Relaxed surfaces of Sr2V3O9 (Cc)

Miller indices refer to the conventional cell with roughly a = 7.6 Å, b = 16.3 Å, c = 7.0 Å, beta = 119.9°. A slab's termination, or an adsorbate's site, needn't be the most stable one. Unless it was free, the lattice is the bulk crystal's, which may come from another functional.

A (11-1) slab with OH added as an adsorbate (1 H, 37 O, 8 Sr and 12 V atoms, net moment 1 μB), relaxed in r2SCAN+U with the first 15 atoms held:
58
Lattice="7.2904 0 0 -2.1188 8.7079 0 0 0 27.1017" pbc="T T F"
O 0.396 0.178 6.28
O 3.146 0.766 6.899
Sr 3.306 8.234 7.254
V 1.521 0.784 7.353
O 2.333 5.833 7.46
O 4.4 3.819 7.799
O 0.984 2.5 8.003
Sr -0.076 5.94 8.265
V 3.619 5.149 8.409
O 4.755 6.459 8.588
O -0.616 8.442 8.685
O 6.112 1.275 9.203
O 2.142 8.005 9.414
V 0.021 2.432 9.501
Sr 3.664 1.9 9.685
O 3.02 4.616 9.974
O -0.514 3.975 10.063
Sr 5.069 7.978 10.626
O 1.033 1.771 10.657
O 0.158 6.452 10.705
V 1.517 7.55 10.912
O 3.097 0.215 11.666
O 5.16 5.419 11.704
O 2.82 6.805 11.837
O 3.816 2.981 11.941
V 3.087 4.824 11.888
V -0.526 4.989 11.88
O 5.742 0.954 12.072
O 1.499 4.358 12.147
V 5.135 2.277 12.873
O -1.581 8.214 12.988
Sr 1.554 1.859 13.086
O 6.45 3.411 13.094
O -0.081 5.898 13.579
O 3.551 5.102 13.857
Sr 3.287 7.932 14.064
V -0.721 7.403 14.215
O 4.504 1.726 14.327
O 0.55 8.411 14.785
O 0.068 1.343 15.122
O 1.857 3.441 15.319
V 3.082 4.604 15.419
O 5.393 7.017 15.359
Sr -0.616 4.252 15.631
O 4.294 3.838 16.257
O 2.533 6.087 16.296
Sr 3.213 1.414 16.48
O 5.371 0.072 16.598
V 7.014 0.972 16.703
O 6.69 2.404 17.409
O 1.152 0.269 17.471
O -0.471 5.811 17.555
V 2.917 7.293 17.55
V -0.838 7.209 18.315
O 4.337 7.074 18.407
O 1.516 7.654 18.367
O -0.735 7.305 20.118
H 0.162 7.282 20.469

A (11-1) slab with OH added as an adsorbate (1 H, 37 O, 8 Sr and 12 V atoms, net moment 1 μB), relaxed in r2SCAN+U with the first 15 atoms held:
58
Lattice="7.2904 0 0 -2.1188 8.7079 0 0 0 27.1017" pbc="T T F"
O 0.396 0.178 6.28
O 3.146 0.766 6.899
Sr 3.306 8.234 7.254
V 1.521 0.784 7.353
O 2.333 5.833 7.46
O 4.4 3.819 7.799
O 0.984 2.5 8.003
Sr -0.076 5.94 8.265
V 3.619 5.149 8.409
O 4.755 6.459 8.588
O -0.616 8.442 8.685
O 6.112 1.275 9.203
O 2.142 8.005 9.414
V 0.021 2.432 9.501
Sr 3.664 1.9 9.685
O 3.028 4.613 9.975
O -0.52 3.973 10.064
Sr 5.061 7.98 10.624
O 1.032 1.768 10.657
O 0.156 6.452 10.694
V 1.516 7.546 10.91
O 3.1 0.21 11.672
O 5.164 5.423 11.716
O 2.818 6.798 11.831
O 3.823 2.979 11.945
V 3.083 4.817 11.891
V -0.52 4.992 11.871
O 5.75 0.963 12.103
O 1.494 4.342 12.126
V 5.136 2.289 12.896
O -1.588 8.197 12.985
Sr 1.556 1.866 13.086
O 6.44 3.438 13.122
O -0.018 5.929 13.546
O 3.517 5.088 13.856
Sr 3.272 7.895 14.074
V -0.702 7.403 14.196
O 4.492 1.756 14.352
O 0.528 8.445 14.792
O 0.044 1.277 15.058
O 1.794 3.419 15.319
O 5.449 6.907 15.345
V 2.993 4.614 15.418
Sr -0.696 4.385 15.615
O 2.374 6.082 16.224
O 4.218 3.903 16.306
O 5.401 0.043 16.534
Sr 3.248 1.411 16.496
V 6.933 0.989 16.627
O 6.63 2.443 17.31
O 1.041 0.186 17.478
O -0.417 6.046 17.624
V 2.76 7.269 17.593
V -1.198 7.278 18.322
O 4.401 6.941 18.428
O 1.562 8.021 18.414
O -0.661 7.482 19.992
H 0.304 7.476 20.061

A (11-1) slab with O added as an adsorbate (37 O, 8 Sr and 12 V atoms, net moment 2 μB), relaxed in r2SCAN+U with the first 15 atoms held:
57
Lattice="7.2904 0 0 -2.1188 8.7079 0 0 0 27.1017" pbc="T T F"
O 0.396 0.178 6.28
O 3.146 0.766 6.899
Sr 3.306 8.234 7.254
V 1.521 0.784 7.353
O 2.333 5.833 7.46
O 4.4 3.819 7.799
O 0.984 2.5 8.003
Sr -0.076 5.94 8.265
V 3.619 5.149 8.409
O 4.755 6.459 8.588
O -0.616 8.442 8.685
O 6.112 1.275 9.203
O 2.142 8.005 9.414
V 0.021 2.432 9.501
Sr 3.664 1.9 9.685
O 3.025 4.611 9.972
O -0.515 3.979 10.052
O 1.019 1.769 10.67
O 0.161 6.448 10.682
Sr 5.079 7.976 10.66
V 1.514 7.545 10.905
O 3.069 0.193 11.682
O 5.178 5.436 11.687
V -0.514 4.987 11.847
O 2.815 6.797 11.819
O 3.826 2.975 11.923
V 3.095 4.819 11.891
O 5.724 0.924 12.098
O 1.504 4.356 12.138
V 5.136 2.279 12.868
Sr 1.566 1.865 13.115
O 6.457 3.417 13.052
O -1.658 8.15 13.128
O -0.037 5.936 13.55
O 3.591 5.108 13.823
Sr 3.146 7.886 14.072
O 4.495 1.803 14.34
V -0.675 7.383 14.273
O 0.55 8.466 14.76
O 0.069 1.446 15.11
O 1.808 3.466 15.269
V 3.007 4.659 15.386
Sr -0.708 4.215 15.535
O 5.575 6.873 15.559
O 2.391 6.155 16.1
O 4.195 3.95 16.316
O 5.428 0.056 16.422
Sr 3.266 1.467 16.556
V 6.899 1.056 16.651
O -0.463 6.032 17.284
O 6.452 2.461 17.361
O 0.991 0.321 17.542
V 2.729 7.332 17.535
V -1.256 7.303 18.209
O 1.495 8.175 18.187
O 4.31 7.005 18.405
O -0.639 7.159 19.66

A (11-1) slab with O added as an adsorbate (37 O, 8 Sr and 12 V atoms, net moment 2 μB), relaxed in r2SCAN+U with the first 15 atoms held:
57
Lattice="7.2904 0 0 -2.1188 8.7079 0 0 0 27.1017" pbc="T T F"
O 0.396 0.178 6.28
O 3.146 0.766 6.899
Sr 3.306 8.234 7.254
V 1.521 0.784 7.353
O 2.333 5.833 7.46
O 4.4 3.819 7.799
O 0.984 2.5 8.003
Sr -0.076 5.94 8.265
V 3.619 5.149 8.409
O 4.755 6.459 8.588
O -0.616 8.442 8.685
O 6.112 1.275 9.203
O 2.142 8.005 9.414
V 0.021 2.432 9.501
Sr 3.664 1.9 9.685
O 3.028 4.607 9.974
O -0.519 3.971 10.067
Sr 5.067 7.981 10.621
O 1.037 1.767 10.653
O 0.151 6.454 10.7
V 1.514 7.546 10.908
O 3.111 0.211 11.675
O 5.159 5.418 11.719
O 2.822 6.797 11.821
V 3.083 4.816 11.888
V -0.525 4.991 11.887
O 3.818 2.98 11.958
O 5.76 0.973 12.099
O 1.491 4.349 12.127
V 5.14 2.292 12.903
O -1.575 8.204 12.978
Sr 1.554 1.87 13.078
O 6.443 3.436 13.13
O -0.04 5.921 13.561
O 3.504 5.1 13.862
Sr 3.282 7.919 14.024
V -0.712 7.403 14.206
O 4.508 1.73 14.353
O 0.549 8.41 14.799
O 0.133 1.269 15.092
O 1.818 3.416 15.321
O 5.408 6.94 15.337
V 3.019 4.596 15.42
Sr -0.658 4.399 15.709
O 4.243 3.872 16.279
O 2.387 6.068 16.278
O 5.407 0.029 16.507
Sr 3.207 1.381 16.513
V 6.999 0.971 16.656
O 6.655 2.417 17.325
O 1.055 0.199 17.523
V 2.855 7.295 17.484
O -0.486 5.892 17.656
O 1.582 7.863 18.286
O 4.228 6.962 18.441
V -1.18 7.198 18.388
O -0.722 7.282 19.897

A (11-1) slab (36 O, 8 Sr and 12 V atoms), relaxed in r2SCAN+U with the first 15 atoms held:
56
Lattice="7.2904 0 0 -2.1188 8.7079 0 0 0 27.1017" pbc="T T F"
O 0.396 0.178 6.28
O 3.146 0.766 6.899
Sr 3.306 8.234 7.254
V 1.521 0.784 7.353
O 2.333 5.833 7.46
O 4.4 3.819 7.799
O 0.984 2.5 8.003
Sr -0.076 5.94 8.265
V 3.619 5.149 8.409
O 4.755 6.459 8.588
O -0.616 8.442 8.685
O 6.112 1.275 9.203
O 2.142 8.005 9.414
V 0.021 2.432 9.501
Sr 3.664 1.9 9.685
O 3.02 4.614 9.972
O -0.516 3.979 10.051
Sr 5.072 7.979 10.638
O 1.023 1.772 10.667
O 0.161 6.448 10.693
V 1.515 7.547 10.908
O 3.076 0.202 11.675
O 5.167 5.437 11.675
O 2.813 6.803 11.834
O 3.821 2.976 11.93
V 3.091 4.822 11.89
V -0.53 4.979 11.851
O 5.724 0.926 12.094
O 1.501 4.366 12.151
V 5.128 2.271 12.875
O 6.448 3.409 13.042
Sr 1.566 1.868 13.111
O -1.605 8.179 13.056
O -0.09 5.909 13.572
O 3.604 5.11 13.822
Sr 3.222 7.92 14.069
V -0.697 7.388 14.24
O 4.475 1.757 14.333
O 0.559 8.406 14.769
O 0.017 1.471 15.081
O 1.921 3.401 15.281
V 3.094 4.62 15.386
O 5.452 7.006 15.503
Sr -0.551 4.125 15.606
O 2.456 6.12 16.149
O 4.306 3.936 16.284
O 5.405 0.047 16.515
Sr 3.235 1.422 16.578
V 6.971 1.041 16.666
O 1.066 0.301 17.398
O 6.579 2.421 17.437
V -1.259 6.939 17.447
O -0.231 5.601 17.469
V 2.834 7.292 17.479
O 1.552 7.847 18.297
O 4.2 6.918 18.376

A (11-1) slab with O2H added as an adsorbate (1 H, 38 O, 8 Sr and 12 V atoms, net moment 1 μB), relaxed in r2SCAN+U with the first 15 atoms held:
59
Lattice="7.2904 0 0 -2.1188 8.7079 0 0 0 27.1017" pbc="T T F"
O 0.396 0.178 6.28
O 3.146 0.766 6.899
Sr 3.306 8.234 7.254
V 1.521 0.784 7.353
O 2.333 5.833 7.46
O 4.4 3.819 7.799
O 0.984 2.5 8.003
Sr -0.076 5.94 8.265
V 3.619 5.149 8.409
O 4.755 6.459 8.588
O -0.616 8.442 8.685
O 6.112 1.275 9.203
O 2.142 8.005 9.414
V 0.021 2.432 9.501
Sr 3.664 1.9 9.685
O 3.019 4.615 9.975
O -0.512 3.976 10.062
Sr 5.072 7.979 10.626
O 1.035 1.771 10.657
O 0.156 6.455 10.712
V 1.517 7.551 10.911
O 3.101 0.216 11.668
O 5.159 5.416 11.698
O 2.82 6.805 11.833
O 3.813 2.981 11.945
V 3.088 4.826 11.888
V -0.528 4.989 11.887
O 5.739 0.951 12.065
O 1.499 4.37 12.156
V 5.138 2.276 12.868
O -1.577 8.217 12.987
Sr 1.566 1.856 13.081
O 6.459 3.403 13.085
O -0.119 5.887 13.605
O 3.565 5.111 13.852
Sr 3.269 7.933 14.052
V -0.737 7.409 14.229
O 4.517 1.725 14.328
O 0.548 8.411 14.783
O 0.095 1.382 15.135
O 1.893 3.432 15.314
V 3.106 4.606 15.415
O 5.359 7.084 15.373
Sr -0.578 4.188 15.63
O 4.323 3.85 16.255
O 2.526 6.079 16.292
Sr 3.226 1.415 16.482
O 5.38 0.065 16.576
V 7.035 0.951 16.701
O 6.692 2.363 17.439
O 1.171 0.248 17.476
O -0.452 5.81 17.492
V 2.934 7.292 17.531
V -0.888 7.168 18.294
O 4.356 7.065 18.392
O 1.573 7.684 18.38
O -0.766 7.318 20.107
H 1.089 7.157 20.375
O 0.346 6.59 20.635

A (11-1) slab with O2H added as an adsorbate (1 H, 38 O, 8 Sr and 12 V atoms, net moment 1 μB), relaxed in r2SCAN+U with the first 15 atoms held:
59
Lattice="7.2904 0 0 -2.1188 8.7079 0 0 0 27.1017" pbc="T T F"
O 0.396 0.178 6.28
O 3.146 0.766 6.899
Sr 3.306 8.234 7.254
V 1.521 0.784 7.353
O 2.333 5.833 7.46
O 4.4 3.819 7.799
O 0.984 2.5 8.003
Sr -0.076 5.94 8.265
V 3.619 5.149 8.409
O 4.755 6.459 8.588
O -0.616 8.442 8.685
O 6.112 1.275 9.203
O 2.142 8.005 9.414
V 0.021 2.432 9.501
Sr 3.664 1.9 9.685
O 3.027 4.612 9.973
O -0.519 3.972 10.065
Sr 5.061 7.978 10.627
O 1.031 1.768 10.657
O 0.156 6.453 10.694
V 1.517 7.547 10.91
O 3.101 0.21 11.673
O 5.165 5.422 11.716
O 2.819 6.798 11.829
O 3.824 2.981 11.943
V 3.083 4.817 11.89
V -0.519 4.992 11.872
O 5.75 0.962 12.111
O 1.494 4.342 12.124
V 5.135 2.292 12.898
O -1.594 8.186 12.995
Sr 1.552 1.863 13.087
O 6.44 3.44 13.123
O -0.015 5.929 13.546
O 3.518 5.09 13.853
Sr 3.267 7.897 14.072
V -0.699 7.399 14.205
O 4.489 1.767 14.355
O 0.53 8.446 14.794
O 0.052 1.269 15.06
O 1.786 3.422 15.309
V 2.982 4.618 15.411
O 5.465 6.894 15.365
Sr -0.708 4.387 15.619
O 2.348 6.089 16.206
O 4.202 3.914 16.308
O 5.39 0.044 16.514
Sr 3.233 1.417 16.505
V 6.923 0.992 16.627
O 6.605 2.449 17.297
O 1.012 0.197 17.5
V 2.734 7.281 17.562
O -0.424 6.028 17.672
V -1.237 7.262 18.319
O 4.35 6.922 18.394
O 1.541 8.064 18.389
H 1.056 7.437 19.988
O -0.799 7.468 20.028
O 0.407 6.971 20.56

A (11-1) slab (36 O, 8 Sr and 12 V atoms), relaxed in r2SCAN+U with the first 15 atoms held:
56
Lattice="7.2904 0 0 -2.1188 8.7079 0 0 0 27.1017" pbc="T T F"
O 0.396 0.178 6.28
O 3.146 0.766 6.899
Sr 3.306 8.234 7.254
V 1.521 0.784 7.353
O 2.333 5.833 7.46
O 4.4 3.819 7.799
O 0.984 2.5 8.003
Sr -0.076 5.94 8.265
V 3.619 5.149 8.409
O 4.755 6.459 8.588
O -0.616 8.442 8.685
O 6.112 1.275 9.203
O 2.142 8.005 9.414
V 0.021 2.432 9.501
Sr 3.664 1.9 9.685
O 3.021 4.614 9.97
O -0.521 3.977 10.052
Sr 5.069 7.981 10.65
O 1.018 1.772 10.671
O 0.162 6.444 10.679
V 1.511 7.544 10.904
O 3.065 0.191 11.682
O 5.176 5.448 11.676
V -0.525 4.977 11.838
O 2.81 6.799 11.823
O 3.831 2.981 11.918
V 3.09 4.819 11.892
O 5.726 0.937 12.104
O 1.498 4.354 12.139
V 5.128 2.282 12.883
Sr 1.576 1.881 13.126
O 6.437 3.437 13.066
O -1.65 8.153 13.109
O -0.039 5.939 13.544
O 3.598 5.112 13.807
Sr 3.136 7.894 14.082
V -0.679 7.378 14.242
O 4.437 1.776 14.326
O 0.546 8.431 14.748
O -0.018 1.503 15.039
O 1.879 3.431 15.295
V 3.062 4.651 15.385
Sr -0.584 4.189 15.604
O 5.567 6.869 15.573
O 2.423 6.14 16.084
O 4.283 3.973 16.297
O 5.449 0.043 16.45
V 6.926 1.06 16.609
Sr 3.294 1.445 16.596
O 1.042 0.252 17.328
O 6.556 2.444 17.403
V -1.313 7.034 17.471
O -0.243 5.802 17.561
V 2.759 7.298 17.568
O 4.366 6.878 18.302
O 1.535 8.132 18.268
